Relaxed crystal structures

Rb2AgYCl6 (Fm-3m), relaxed in r2SCAN+rVV10:
{"group": "Fm-3m", "cell": {"a": 10.55}, "sites": [["Rb", "8c", 0.25, 0.25, 0.25], ["Ag", "4a", 0, 0, 0], ["Y", "4b", 0.5, 0.5, 0.5], ["Cl", "24e", 0.2529, 0, 0]]}

Rb2CuInCl6 (Fm-3m), relaxed in r2SCAN:
{"group": "Fm-3m", "cell": {"a": 10.101}, "sites": [["Rb", "8c", 0.25, 0.25, 0.25], ["Cu", "4a", 0, 0, 0], ["In", "4b", 0.5, 0.5, 0.5], ["Cl", "24e", 0.2478, 0, 0]]}

Rb2CuInCl6 (P-3m1), relaxed in r2SCAN+rVV10:
{"group": "P-3m1", "cell": {"a": 7.06, "c": 6.004}, "sites": [["Rb", "2d", "1/3", "2/3", 0.749], ["In", "1a", 0, 0, 0], ["Cu", "1b", 0, 0, 0.5], ["Cl", "6i", 0.167, -0.167, 0.2461]]}
